Relaxed surfaces of Hf5B8SnPb (P3m1)

Miller indices refer to the conventional cell with roughly a = 3.2 Å, c = 22.0 Å. A slab's termination, or an adsorbate's site, needn't be the most stable one. Unless it was free, the lattice is the bulk crystal's, which may come from another functional.

A (0001) slab (8 B, 5 Hf, 1 Pb and 1 Sn atoms), relaxed in r2SCAN with the first 9 atoms held:
15
Lattice="3.1705 0 0 -1.5852 2.7457 0 0 0 33.7781" pbc="T T F"
B 1.585 0.915 11.744
B 0 1.83 11.747
Hf 0 0 13.479
B 1.585 0.915 15.213
B 0 1.83 15.213
Hf 0 0 16.947
B 1.585 0.915 18.681
B 0 1.83 18.68
Hf 0 0 20.413
Pb 0 1.83 7.371
Hf 0 0 10.085
B 0 1.83 22.141
B 1.585 0.915 22.151
Hf 0 0 23.808
Sn 0 1.83 26.416

A (11-20) slab (56 B, 35 Hf, 7 Pb and 7 Sn atoms), relaxed in r2SCAN:
105
Lattice="5.4914 0 0 0 21.8981 0 0 0 24.5114" pbc="T T F"
Pb 1.781 12.495 7.017
Hf 0.036 6.605 7.41
Sn 1.7 9.32 7.375
Hf 0.024 15.294 7.405
Hf 0.013 3.412 7.506
Hf 0.01 18.481 7.508
Hf 0.008 21.894 7.492
B 1.888 1.714 7.609
B 3.623 1.717 7.611
B 1.863 5.138 7.575
B 3.652 5.169 7.565
B 1.862 16.742 7.573
B 3.649 16.718 7.565
B 1.888 20.172 7.609
B 3.623 20.17 7.61
Pb 4.583 12.504 8.597
Sn 4.568 9.261 8.728
Hf 2.757 6.839 9.013
Hf 2.755 15.052 9.025
B 0.914 1.71 9.099
B 4.593 1.709 9.098
Hf 2.753 3.452 9.081
B 4.589 5.147 9.098
B 0.919 5.158 9.106
B 0.917 16.732 9.105
B 4.586 16.743 9.099
Hf 2.752 18.436 9.082
B 0.914 20.181 9.1
B 4.593 20.183 9.1
Hf 2.754 21.894 9.094
Pb 1.79 12.425 10.418
Sn 1.768 9.362 10.475
Hf 5.486 15.02 10.646
B 1.831 1.724 10.687
B 3.672 1.725 10.688
Hf 0.004 3.463 10.695
B 1.828 5.213 10.676
B 3.664 5.226 10.677
Hf 5.488 6.871 10.655
B 1.827 16.677 10.676
B 3.663 16.666 10.676
Hf 0.004 18.426 10.695
B 1.831 20.166 10.687
B 3.672 20.164 10.688
Hf 0.006 21.894 10.691
B 0.926 1.725 12.256
B 4.577 1.723 12.256
Hf 2.748 3.482 12.256
B 0.918 5.228 12.256
B 4.568 5.215 12.256
Hf 2.724 6.938 12.256
Sn 4.574 9.365 12.256
Pb 4.567 12.434 12.256
Hf 2.727 14.97 12.256
B 0.915 16.663 12.256
B 4.569 16.672 12.256
Hf 2.747 18.407 12.256
B 0.926 20.165 12.256
B 4.577 20.167 12.256
Hf 2.752 21.894 12.256
B 1.831 1.724 13.825
B 3.672 1.725 13.824
Hf 0.004 3.463 13.817
B 1.828 5.213 13.835
B 3.664 5.226 13.834
B 1.827 16.677 13.836
B 3.663 16.666 13.836
Hf 0.004 18.426 13.816
B 1.831 20.166 13.824
B 3.672 20.164 13.823
Hf 0.006 21.894 13.821
Hf 5.488 6.871 13.857
Hf 5.486 15.02 13.865
Sn 1.768 9.362 14.037
Pb 1.79 12.425 14.093
B 0.914 1.71 15.412
B 4.593 1.709 15.413
Hf 2.753 3.452 15.43
B 4.589 5.147 15.413
B 0.919 5.158 15.405
B 0.917 16.732 15.407
B 4.586 16.743 15.413
Hf 2.752 18.436 15.43
B 0.914 20.181 15.412
B 4.593 20.183 15.412
Hf 2.754 21.894 15.418
Hf 2.757 6.839 15.498
Hf 2.755 15.052 15.486
Sn 4.568 9.261 15.784
Pb 4.583 12.504 15.915
B 1.888 1.714 16.902
B 3.623 1.717 16.901
B 1.863 5.138 16.936
B 3.652 5.169 16.946
B 1.862 16.742 16.938
B 3.649 16.718 16.946
B 1.888 20.172 16.902
B 3.623 20.17 16.901
Hf 0.013 3.412 17.006
Hf 0.01 18.481 17.003
Hf 0.008 21.894 17.019
Hf 0.036 6.605 17.102
Sn 1.7 9.32 17.137
Hf 0.024 15.294 17.106
Pb 1.781 12.495 17.494

A (11-23) slab (56 B, 35 Hf, 7 Pb and 7 Sn atoms), relaxed in r2SCAN with the first 47 atoms held:
105
Lattice="5.4914 0 0 2.7457 22.4085 0 0 0 28.2799" pbc="T T F"
Hf 5.491 2.039 11.79
Hf 5.491 17.334 11.867
Pb 4.576 11.155 12.147
B 1.83 3.73 12.157
B 3.661 3.739 12.159
B 3.661 19.029 12.235
B 7.322 19.028 12.235
Hf 5.491 5.371 12.513
Hf 5.491 20.723 12.603
Hf 2.746 13.673 12.694
B 0.915 0.01 12.971
B 4.576 0.008 12.971
Sn 1.83 7.77 13.034
B 4.576 15.306 13.049
B 6.407 15.302 13.048
Hf 2.746 1.702 13.339
Hf 2.746 16.998 13.416
B 0.915 3.403 13.708
B 4.576 3.394 13.706
Pb 1.83 10.819 13.696
B 4.576 18.692 13.784
B 6.407 18.692 13.784
Hf 2.746 5.035 14.063
Hf 5.491 13.337 14.243
Hf 2.746 20.387 14.152
B 4.576 22.081 14.52
B 6.407 22.082 14.52
Sn 4.576 7.433 14.583
B 3.661 14.966 14.597
B 7.322 14.969 14.598
Hf 5.491 1.366 14.888
Hf 5.491 16.661 14.965
Pb 4.576 10.482 15.246
B 1.83 3.057 15.255
B 3.661 3.066 15.257
B 3.661 18.356 15.333
B 7.322 18.356 15.333
Hf 5.491 4.699 15.612
Hf 5.491 20.05 15.701
Hf 2.746 13.001 15.793
Sn 1.83 7.097 16.133
B 4.576 14.633 16.147
B 6.407 14.629 16.146
B 3.661 21.745 16.069
B 7.322 21.744 16.069
Hf 2.746 1.029 16.437
Hf 2.746 16.325 16.514
Pb 1.893 12.548 6.996
Hf 5.526 15.102 7.957
Pb 4.679 12.195 8.513
B 3.638 16.416 8.459
B 7.354 16.432 8.481
Hf 5.5 18.126 8.776
B 3.617 19.723 9.235
B 7.369 19.728 9.236
Hf 2.735 14.456 9.523
Hf 5.497 21.425 9.49
B 0.87 0.677 9.97
B 4.626 0.675 9.971
B 4.581 16.068 9.954
B 6.404 16.055 9.962
Hf 2.751 2.362 10.235
Pb 1.841 11.435 10.217
Hf 2.75 17.724 10.317
B 0.887 4.076 10.681
B 4.603 4.052 10.684
B 4.586 19.41 10.695
B 6.401 19.409 10.698
Hf 2.76 5.516 10.857
Hf 5.498 14.052 11.104
Hf 2.747 21.082 11.055
B 1.841 0.341 11.419
B 3.653 0.342 11.421
Sn 4.371 8.073 11.548
B 3.662 15.643 11.488
B 7.321 15.659 11.5
B 0.917 2.722 16.812
B 4.573 2.705 16.801
B 4.587 18.027 16.886
B 6.399 18.026 16.884
Pb 1.678 10.097 16.98
Hf 2.746 4.317 17.183
Hf 2.747 19.696 17.252
Hf 5.507 12.856 17.45
B 1.86 14.307 17.622
B 3.635 14.286 17.625
B 4.586 21.368 17.611
B 6.401 21.369 17.609
Hf 5.496 0.648 17.991
Sn 4.532 6.804 17.951
Hf 5.497 16.008 18.068
B 1.84 2.302 18.347
B 3.659 2.315 18.338
B 3.616 17.689 18.335
B 7.373 17.691 18.333
Hf 5.484 3.922 18.768
Hf 5.497 19.352 18.816
B 3.618 21.057 19.071
B 7.369 21.052 19.07
Hf 2.756 0.255 19.531
Sn 1.913 6.106 19.66
B 0.898 1.971 19.846
B 4.612 1.953 19.822
Hf 2.79 3.295 20.332
Sn 4.57 5.945 21.004

A (11-22) slab (56 B, 35 Hf, 7 Pb and 7 Sn atoms), relaxed in r2SCAN with the first 41 atoms held:
105
Lattice="5.4914 0 0 0 22.1264 0 0 0 27.1039" pbc="T T F"
Hf 2.746 6.121 11.408
Hf 0 17.782 11.494
B 1.83 19.498 11.743
B 3.661 19.498 11.743
Sn 4.576 8.55 11.76
Hf 0 21.215 11.991
B 1.83 0.804 12.24
B 3.661 0.805 12.24
Pb 4.576 11.638 12.207
Hf 0 2.519 12.488
Hf 2.746 14.188 12.576
B 1.83 4.232 12.736
B 3.661 4.241 12.737
B 0.915 15.838 12.815
B 4.576 15.842 12.815
Hf 0 5.894 12.977
Hf 2.746 17.555 13.063
Sn 1.83 8.323 13.328
B 0.915 19.271 13.312
B 4.576 19.271 13.312
Hf 2.746 20.987 13.56
B 0.915 0.578 13.809
B 4.576 0.576 13.809
Pb 1.83 11.411 13.775
Hf 2.746 2.292 14.057
Hf 0 13.961 14.145
B 0.915 4.014 14.306
B 4.576 4.005 14.305
B 1.83 15.615 14.384
B 3.661 15.611 14.384
Hf 2.746 5.667 14.546
Hf 0 17.328 14.632
Sn 4.576 8.096 14.897
B 1.83 19.044 14.881
B 3.661 19.044 14.881
Hf 0 20.76 15.129
Pb 4.576 11.184 15.344
B 1.83 0.349 15.377
B 3.661 0.351 15.378
Hf 0 2.065 15.626
Hf 2.746 13.734 15.714
Pb 1.901 12.588 6.957
Hf 0.034 15.272 7.758
B 1.861 16.634 8.182
B 3.637 16.61 8.156
Hf 0.007 18.346 8.356
Pb 4.68 12.418 8.477
B 1.878 19.978 8.702
B 3.618 19.973 8.702
Hf 0.005 21.691 8.835
B 1.88 1.25 9.196
B 3.618 1.254 9.196
Hf 0.01 2.958 9.347
Hf 2.743 14.731 9.35
B 1.853 4.673 9.682
B 3.638 4.703 9.678
B 0.914 16.368 9.688
B 4.582 16.378 9.679
Hf 0.022 6.143 9.765
Hf 2.749 18.054 9.922
Pb 1.819 11.842 10.229
B 0.91 19.767 10.182
B 4.586 19.767 10.181
Sn 1.648 8.744 10.262
Hf 2.748 21.462 10.42
B 0.908 1.026 10.669
B 4.588 1.025 10.667
Hf 2.747 2.754 10.898
Hf 5.483 14.444 10.971
B 0.913 4.434 11.188
B 4.583 4.426 11.18
B 1.826 16.077 11.243
B 3.661 16.067 11.234
B 1.825 3.769 15.874
B 3.664 3.783 15.882
B 0.915 15.416 15.935
B 4.583 15.422 15.942
Hf 5.485 5.411 16.135
Hf 2.749 17.092 16.224
B 0.909 18.826 16.452
B 4.588 18.827 16.454
Hf 2.749 20.517 16.703
Sn 1.756 7.9 16.784
B 0.91 0.086 16.94
B 4.587 0.086 16.942
Pb 1.71 10.959 17.096
Hf 2.75 1.8 17.201
B 0.915 3.487 17.43
B 4.587 3.476 17.439
Hf 0.021 13.71 17.359
B 3.641 15.143 17.445
B 1.856 15.17 17.442
Hf 2.743 5.132 17.754
Hf 0.008 16.896 17.773
B 1.882 18.598 17.923
B 3.619 18.596 17.925
Hf 0.005 20.287 18.286
B 1.879 22.004 18.419
B 3.619 22.008 18.419
Sn 4.668 7.357 18.531
Hf 0.01 1.518 18.765
B 1.867 3.233 18.936
B 3.643 3.261 18.962
Hf 0.043 4.604 19.349
Sn 1.854 7.337 19.858

A (11-23) slab (56 B, 35 Hf, 7 Pb and 7 Sn atoms), relaxed in r2SCAN with the first 40 atoms held:
105
Lattice="5.4914 0 0 2.7457 22.4085 0 0 0 25.7527" pbc="T T F"
Sn 4.576 8.106 10.938
B 3.661 15.639 10.952
B 7.322 15.642 10.953
Hf 5.491 2.039 11.243
Hf 5.491 17.334 11.32
B 1.83 3.73 11.61
B 3.661 3.739 11.612
Pb 4.576 11.155 11.6
B 3.661 19.029 11.688
B 7.322 19.028 11.688
Hf 5.491 5.371 11.967
Hf 2.746 13.673 12.147
Hf 5.491 20.723 12.056
B 0.915 0.01 12.424
B 4.576 0.008 12.424
Sn 1.83 7.77 12.487
B 4.576 15.306 12.502
B 6.407 15.302 12.501
Hf 2.746 1.702 12.792
Hf 2.746 16.998 12.869
Pb 1.83 10.819 13.15
B 0.915 3.403 13.161
B 4.576 3.394 13.159
B 4.576 18.692 13.237
B 6.407 18.692 13.237
Hf 2.746 5.035 13.516
Hf 2.746 20.387 13.605
Hf 5.491 13.337 13.696
Sn 4.576 7.433 14.037
B 4.576 22.081 13.973
B 6.407 22.082 13.973
B 3.661 14.966 14.05
B 7.322 14.969 14.051
Hf 5.491 1.366 14.341
Hf 5.491 16.661 14.418
B 1.83 3.057 14.708
B 3.661 3.066 14.71
Pb 4.576 10.482 14.699
B 3.661 18.356 14.786
B 7.322 18.356 14.786
Hf 5.482 14.962 7.485
Sn 4.544 8.804 7.892
Pb 4.625 12.034 7.87
B 3.645 16.301 7.92
B 7.355 16.297 7.918
B 1.97 0.99 8.013
B 3.527 0.994 8.01
Hf 5.499 2.759 8.192
Hf 5.492 18.05 8.229
B 1.844 4.387 8.575
B 3.65 4.402 8.577
Hf 5.499 5.898 8.732
B 3.618 19.673 8.684
B 7.368 19.671 8.683
Hf 5.49 21.31 8.9
Hf 2.756 14.372 9.053
Sn 1.848 8.419 9.207
B 0.891 0.676 9.281
B 4.601 0.677 9.282
B 4.584 16.016 9.43
B 6.405 16.012 9.426
Pb 1.877 11.521 9.607
Hf 2.747 2.427 9.718
Hf 2.745 17.672 9.751
B 0.908 4.067 10.082
B 4.583 4.055 10.079
B 4.576 19.363 10.158
B 6.407 19.364 10.157
Hf 2.736 5.705 10.359
Hf 2.746 21.054 10.488
Hf 5.497 13.989 10.572
B 1.837 0.33 10.866
B 3.656 0.332 10.867
Hf 5.505 4.709 15.091
Hf 5.493 20.041 15.113
Hf 2.732 13.019 15.315
B 3.664 21.737 15.525
B 7.319 21.738 15.526
B 4.58 14.67 15.601
B 6.397 14.66 15.597
Hf 2.744 0.991 15.937
Sn 1.831 7.083 15.965
Hf 2.747 16.339 16.02
B 0.914 2.69 16.23
B 4.582 2.685 16.225
B 4.584 18.031 16.313
B 6.4 18.03 16.312
Hf 2.756 4.305 16.619
Pb 1.828 10.168 16.592
Hf 2.747 19.751 16.687
Hf 5.5 12.855 16.95
B 4.609 21.324 17.007
B 6.376 21.322 17.005
B 1.844 14.34 17.101
B 3.644 14.322 17.099
Hf 5.496 0.679 17.435
Sn 4.537 6.596 17.536
Hf 5.496 16.023 17.521
B 1.855 2.363 17.748
B 3.648 2.364 17.739
B 3.629 17.784 17.812
B 7.356 17.788 17.814
Pb 4.539 9.686 18.081
Hf 5.493 19.31 18.138
Hf 5.469 3.734 18.159

A (11-21) slab (56 B, 35 Hf, 7 Pb and 7 Sn atoms), relaxed in r2SCAN with the first 41 atoms held:
105
Lattice="5.4914 0 0 2.7457 21.9554 0 0 0 25.8816" pbc="T T F"
Hf 5.491 18.15 10.908
B 3.661 19.879 11.033
B 7.322 19.879 11.033
Hf 5.491 21.609 11.158
B 0.915 1.383 11.283
B 4.576 1.382 11.283
Hf 2.746 3.111 11.409
B 0.915 4.846 11.534
B 4.576 4.837 11.533
Hf 2.746 6.512 11.655
Sn 4.576 8.96 11.832
Pb 4.576 12.072 12.057
Hf 2.746 14.642 12.243
B 4.576 16.308 12.364
B 6.407 16.305 12.364
Hf 2.746 18.035 12.489
B 4.576 19.764 12.614
B 6.407 19.765 12.614
Hf 2.746 21.494 12.739
B 1.83 1.268 12.864
B 3.661 1.269 12.865
Hf 5.491 2.997 12.99
B 1.83 4.723 13.115
B 3.661 4.732 13.115
Hf 5.491 6.398 13.236
Sn 1.83 8.846 13.413
Pb 1.83 11.958 13.638
Hf 5.491 14.528 13.824
B 3.661 16.19 13.945
B 7.322 16.194 13.945
Hf 5.491 17.921 14.07
B 3.661 19.65 14.195
B 7.322 19.65 14.195
Hf 5.491 21.38 14.32
B 0.915 1.155 14.446
B 4.576 1.153 14.446
Hf 2.746 2.882 14.571
B 0.915 4.617 14.696
B 4.576 4.608 14.696
Hf 2.746 6.284 14.817
Sn 4.576 8.731 14.994
Hf 5.485 15.279 7.446
B 3.643 16.663 7.685
B 7.355 16.659 7.686
Hf 5.49 18.448 7.747
B 3.619 20.112 7.962
B 7.369 20.109 7.962
Hf 5.495 21.843 7.974
B 0.873 1.595 8.214
B 4.628 1.593 8.212
Hf 2.758 3.301 8.236
Pb 4.628 12.435 8.226
B 4.609 5.019 8.439
B 0.906 5.051 8.432
Hf 2.784 6.494 8.392
Sn 4.461 9.192 8.62
Hf 2.755 14.915 9.08
B 4.583 16.591 9.222
B 6.406 16.589 9.219
Hf 2.746 18.276 9.308
B 4.585 20.019 9.454
B 6.4 20.017 9.454
Hf 2.749 21.723 9.569
B 1.842 1.478 9.699
B 3.656 1.479 9.7
Hf 5.497 3.217 9.806
Sn 1.835 9.027 9.935
B 1.845 4.907 9.956
B 3.664 4.917 9.965
Hf 5.504 6.603 10.012
Pb 1.865 12.174 9.999
Hf 5.499 14.745 10.634
B 3.665 16.417 10.788
B 7.318 16.429 10.791
Pb 4.599 11.859 15.507
Hf 2.729 14.429 15.465
B 4.58 16.117 15.525
B 6.397 16.106 15.521
Hf 2.747 17.809 15.674
B 4.586 19.554 15.781
B 6.4 19.554 15.779
Hf 2.748 21.266 15.911
B 1.842 1.022 16.029
B 3.655 1.023 16.028
Hf 5.496 2.758 16.174
B 1.843 4.454 16.266
B 3.665 4.466 16.257
Hf 5.506 6.147 16.448
Sn 1.82 8.599 16.859
B 3.641 15.979 17.049
B 7.341 15.997 17.049
Hf 5.504 14.53 17.13
Pb 1.874 11.815 17.239
Hf 5.497 17.735 17.243
B 3.615 19.436 17.264
B 7.372 19.441 17.267
B 0.875 0.923 17.515
B 4.629 0.92 17.513
Hf 5.494 21.15 17.506
Hf 2.755 2.617 17.74
B 4.608 4.349 17.778
B 0.905 4.379 17.794
Hf 2.782 5.822 18.029
Sn 4.461 8.454 18.2
Pb 4.6 11.478 18.792

A (11-21) slab (56 B, 35 Hf, 7 Pb and 7 Sn atoms), relaxed in r2SCAN with the first 41 atoms held:
105
Lattice="5.4914 0 0 2.7457 21.9554 0 0 0 25.8424" pbc="T T F"
B 3.661 16.419 10.969
B 7.322 16.423 10.969
Hf 5.491 18.15 11.094
B 3.661 19.879 11.219
B 7.322 19.879 11.219
Hf 5.491 21.609 11.344
B 0.915 1.383 11.47
B 4.576 1.382 11.469
Hf 2.746 3.111 11.595
B 0.915 4.846 11.72
B 4.576 4.837 11.72
Hf 2.746 6.512 11.841
Sn 4.576 8.96 12.018
Pb 4.576 12.072 12.243
Hf 2.746 14.642 12.429
B 4.576 16.308 12.55
B 6.407 16.305 12.55
Hf 2.746 18.035 12.675
B 4.576 19.764 12.8
B 6.407 19.765 12.8
Hf 2.746 21.494 12.925
B 1.83 1.268 13.051
B 3.661 1.269 13.051
Hf 5.491 2.997 13.176
B 1.83 4.723 13.301
B 3.661 4.732 13.301
Hf 5.491 6.398 13.422
Sn 1.83 8.846 13.599
Pb 1.83 11.958 13.824
Hf 5.491 14.528 14.01
B 3.661 16.19 14.131
B 7.322 16.194 14.131
Hf 5.491 17.921 14.256
B 3.661 19.65 14.381
B 7.322 19.65 14.381
Hf 5.491 21.38 14.506
B 0.915 1.155 14.632
B 4.576 1.153 14.632
Hf 2.746 2.882 14.757
B 0.915 4.617 14.882
B 4.576 4.608 14.882
Pb 1.852 12.734 6.964
Hf 5.532 15.304 7.595
B 3.645 16.713 7.86
B 7.351 16.739 7.875
Hf 5.501 18.45 7.925
B 3.617 20.124 8.156
B 7.373 20.128 8.152
Hf 5.498 21.847 8.161
B 0.874 1.597 8.402
B 4.628 1.595 8.4
Hf 2.757 3.299 8.422
Pb 4.589 12.375 8.449
B 0.907 5.047 8.616
B 4.608 5.018 8.625
Hf 2.784 6.488 8.576
Sn 4.448 9.172 8.854
Hf 2.753 14.938 9.185
B 4.586 16.601 9.392
B 6.41 16.592 9.401
Hf 2.752 18.296 9.502
B 4.588 20.025 9.639
B 6.401 20.023 9.641
Hf 2.749 21.733 9.759
B 1.843 1.48 9.885
B 3.655 1.481 9.886
Hf 5.497 3.218 9.993
B 1.845 4.906 10.143
Sn 1.835 9.022 10.133
B 3.663 4.915 10.151
Hf 5.503 6.594 10.199
Pb 1.768 12.178 10.295
Hf 5.484 14.769 10.819
Hf 2.743 6.27 15.023
Sn 4.483 8.747 15.452
Hf 2.748 14.43 15.636
B 4.587 16.122 15.706
B 6.408 16.115 15.699
Pb 4.594 11.883 15.799
Hf 2.751 17.809 15.858
B 4.588 19.554 15.966
B 6.4 19.552 15.964
Hf 2.749 21.256 16.093
B 1.843 1.011 16.214
B 3.655 1.013 16.212
Hf 5.499 2.741 16.353
B 3.665 4.446 16.449
B 1.845 4.433 16.458
Hf 5.505 6.1 16.658
Sn 1.802 8.555 17.239
B 3.647 15.973 17.229
B 7.353 16.001 17.223
Pb 1.751 11.715 17.33
Hf 5.522 14.546 17.275
Hf 5.5 17.732 17.425
B 3.619 19.431 17.449
B 7.374 19.435 17.45
B 0.872 0.909 17.696
B 4.628 0.906 17.699
Hf 5.497 21.141 17.691
Hf 2.758 2.595 17.927
B 0.905 4.328 17.988
B 4.609 4.305 17.976
Hf 2.79 5.751 18.248
Sn 4.509 8.347 18.524

A (11-22) slab (56 B, 35 Hf, 7 Pb and 7 Sn atoms), relaxed in r2SCAN with the first 40 atoms held:
105
Lattice="5.4914 0 0 0 22.1264 0 0 0 25.7339" pbc="T T F"
B 1.83 4.686 10.886
B 3.661 4.695 10.887
B 0.915 16.292 10.964
B 4.576 16.296 10.965
Hf 0 6.349 11.126
Hf 2.746 18.01 11.213
Sn 1.83 8.777 11.478
B 0.915 19.725 11.461
B 4.576 19.725 11.461
Hf 2.746 21.442 11.71
Pb 1.83 11.865 11.925
B 0.915 1.032 11.958
B 4.576 1.031 11.958
Hf 2.746 2.746 12.207
Hf 0 14.416 12.294
B 0.915 4.468 12.456
B 4.576 4.459 12.455
B 1.83 16.069 12.534
B 3.661 16.065 12.533
Hf 2.746 6.121 12.695
Hf 0 17.782 12.782
Sn 4.576 8.55 13.047
B 1.83 19.498 13.03
B 3.661 19.498 13.03
Hf 0 21.215 13.279
B 1.83 0.804 13.527
B 3.661 0.805 13.527
Pb 4.576 11.638 13.494
Hf 0 2.519 13.775
Hf 2.746 14.188 13.863
B 1.83 4.232 14.023
B 3.661 4.241 14.025
B 0.915 15.838 14.102
B 4.576 15.842 14.103
Hf 0 5.894 14.264
Hf 2.746 17.555 14.351
Sn 1.83 8.323 14.616
B 0.915 19.271 14.599
B 4.576 19.271 14.599
Hf 2.746 20.987 14.848
Hf 2.738 15.407 7.55
Hf 0.012 3.423 7.623
B 1.855 5.003 7.809
B 3.661 5.035 7.807
Hf 0.037 6.544 7.885
B 0.898 16.77 7.889
B 4.609 16.762 7.888
Pb 1.903 12.503 8.135
Hf 2.744 18.541 8.084
Sn 1.707 9.204 8.29
B 0.886 20.209 8.409
B 4.608 20.205 8.409
Hf 2.745 21.854 8.553
B 0.888 1.535 8.885
B 4.609 1.536 8.882
Hf 2.75 3.146 9.077
Hf 0.01 14.922 9.146
B 4.593 4.862 9.345
B 0.915 4.867 9.352
B 1.838 16.578 9.417
B 3.659 16.578 9.415
Hf 2.757 6.52 9.457
Sn 4.557 8.973 9.577
Hf 0 18.267 9.616
Pb 4.624 12.116 9.875
B 1.837 19.97 9.905
B 3.655 19.971 9.904
Hf 0.001 21.688 10.109
B 1.829 1.234 10.381
B 3.666 1.234 10.38
Hf 0.002 2.97 10.681
Hf 2.753 14.635 10.691
B 0.913 0.574 15.101
B 4.583 0.573 15.102
Pb 1.857 11.404 15.342
Hf 2.751 2.292 15.37
Hf 5.474 13.969 15.492
B 0.926 4.005 15.559
B 4.582 3.997 15.566
B 1.833 15.641 15.669
B 3.652 15.631 15.665
Hf 2.762 5.659 15.88
Hf 0.001 17.315 15.949
B 1.839 19.038 16.154
B 3.654 19.039 16.155
Hf 0.001 20.699 16.397
Sn 4.568 8.074 16.463
B 1.859 0.327 16.712
B 3.64 0.325 16.712
Hf 0.01 2.118 16.942
B 1.868 3.781 17.07
B 3.65 3.808 17.089
Pb 4.635 11.249 17.074
Hf 2.756 13.941 17.156
B 0.897 15.393 17.183
B 4.594 15.412 17.185
Hf 0.035 5.247 17.425
Hf 2.751 17.119 17.502
B 0.886 18.814 17.649
B 4.609 18.82 17.651
Sn 1.724 7.838 17.795
B 0.783 0.116 18.001
B 4.717 0.114 18
Hf 2.744 20.424 17.953
Pb 1.865 10.811 18.597

A (01-13) slab (40 B, 25 Hf, 5 Pb and 5 Sn atoms), relaxed in r2SCAN with the first 39 atoms held:
75
Lattice="3.1705 0 0 -1.5852 23.396 0 0 0 30.4508" pbc="T T F"
B 0 21.448 12.276
B 0 5.515 12.403
Hf 0 15.996 12.371
Hf -1.585 23.393 12.523
B 1.585 17.882 12.64
Hf 1.585 7.4 12.671
Sn 0 10.02 12.664
B 1.585 1.941 12.769
B 0 18.201 13.498
B 0 2.265 13.625
Hf 1.585 20.147 13.743
Hf 1.585 4.208 13.872
B 0 22.092 13.99
B 0 6.15 14.119
Pb 1.585 13.907 14.135
B 1.585 22.414 14.846
Hf 1.585 16.963 14.941
B 1.585 6.481 14.973
Hf 1.585 0.964 15.092
Hf 0 8.367 15.241
Sn 1.585 10.986 15.234
B 0 18.849 15.21
B 0 2.908 15.339
B 1.585 19.168 16.068
B 1.585 3.232 16.195
Hf 0 21.114 16.313
Hf 0 5.175 16.442
B 1.585 23.059 16.56
B 1.585 7.117 16.689
Pb 0 14.873 16.705
B 0 23.381 17.416
B 0 7.448 17.542
Hf 0 17.93 17.511
Hf 0 1.93 17.662
Hf 1.585 9.334 17.811
Sn 0 11.953 17.804
B 1.585 19.815 17.78
B 1.585 3.875 17.909
B 0 20.134 18.637
B 1.585 16.182 7.839
B 0 16.334 8.309
Hf 1.585 18.372 8.644
B 0 20.144 8.984
B 1.585 20.546 9.675
Hf 1.585 15.066 9.837
Hf 0 22.477 9.979
B 0 16.962 10.075
B 0 0.876 10.294
B 1.585 17.273 10.928
B 1.585 1.322 10.987
Pb 0 12.785 11.202
Hf 0 19.196 11.222
Hf 0 3.268 11.344
B 1.585 21.153 11.42
B 1.585 5.101 11.663
B 0 4.183 18.769
Hf 1.585 22.116 18.84
Hf 1.585 6.138 18.961
B 1.585 0.62 19.192
B 0 8.067 19.269
Pb 1.585 15.949 19.647
B 0 1.054 19.891
B 1.585 8.399 20.114
Hf 1.585 18.949 20.056
Hf 1.585 2.873 20.204
Hf 0 10.32 20.362
B 0 4.813 20.534
Sn 1.585 12.978 20.727
B 1.585 5.257 21.217
Hf 0 7.044 21.54
B 1.585 8.975 21.838
Pb 0 17.346 22.402
B 0 9.396 22.545
Hf 1.585 11.008 23.073
Sn 0 13.739 23.382

A (10-13) slab (40 B, 25 Hf, 5 Pb and 5 Sn atoms), relaxed in r2SCAN with the first 39 atoms held:
75
Lattice="3.1705 0 0 1.5852 23.396 0 0 0 30.454" pbc="T T F"
B 1.585 22.439 12.277
Hf 3.17 4.5 12.375
B 3.17 14.979 12.405
Hf 3.17 20.493 12.523
B 1.585 2.606 12.64
Pb 3.17 10.362 12.624
Hf 1.585 13.096 12.674
B 1.585 18.547 12.769
B 3.17 2.292 13.5
B 3.17 18.225 13.626
Hf 1.585 0.342 13.744
Hf 1.585 16.28 13.872
B 1.585 21.793 13.99
Sn 1.585 6.475 14.095
B 3.17 14.338 14.119
B 3.17 21.472 14.847
Hf 1.585 3.534 14.944
B 1.585 14.012 14.975
Hf 1.585 19.526 15.093
B 3.17 1.639 15.21
Pb 1.585 9.395 15.194
Hf 3.17 12.13 15.244
B 3.17 17.581 15.339
B 1.585 1.326 16.07
B 1.585 17.259 16.196
Hf 1.585 22.771 16.314
Hf 3.17 15.314 16.442
B 3.17 20.826 16.56
Sn 3.17 5.508 16.665
B 1.585 13.371 16.689
B 1.585 20.505 17.417
Hf 3.17 2.567 17.514
B 3.17 13.045 17.544
Hf 3.17 18.56 17.663
B 1.585 0.673 17.78
Pb 3.17 8.429 17.764
Hf 1.585 11.163 17.814
B 1.585 16.614 17.909
B 3.17 0.359 18.64
B 1.585 4.316 7.839
B 3.17 4.159 8.305
Hf 1.585 2.119 8.643
B 3.17 0.349 8.984
B 3.17 23.341 9.676
Hf 1.585 5.437 9.838
Hf 1.585 21.409 9.979
B 3.17 3.533 10.073
B 3.17 19.613 10.296
B 1.585 3.223 10.928
B 1.585 19.168 10.988
Hf 3.17 1.294 11.221
Sn 3.17 7.54 11.293
Hf 3.17 17.223 11.344
B 3.17 22.734 11.421
B 1.585 15.386 11.664
B 3.17 16.306 18.769
Hf 3.17 21.769 18.842
Hf 1.585 14.349 18.963
B 1.585 19.869 19.195
B 3.17 12.419 19.27
Sn 1.585 4.452 19.502
B 3.17 19.434 19.892
Hf 1.585 1.544 20.061
B 1.585 12.088 20.117
Hf 1.585 17.615 20.205
Hf 3.17 10.167 20.355
B 3.17 15.671 20.534
Pb 1.585 7.361 20.741
B 1.585 15.23 21.219
Hf 3.17 13.44 21.54
B 1.585 11.501 21.838
Sn 3.17 3.252 22.129
B 3.17 11.076 22.542
Hf 1.585 9.469 23.068
Pb 3.17 6.607 23.649
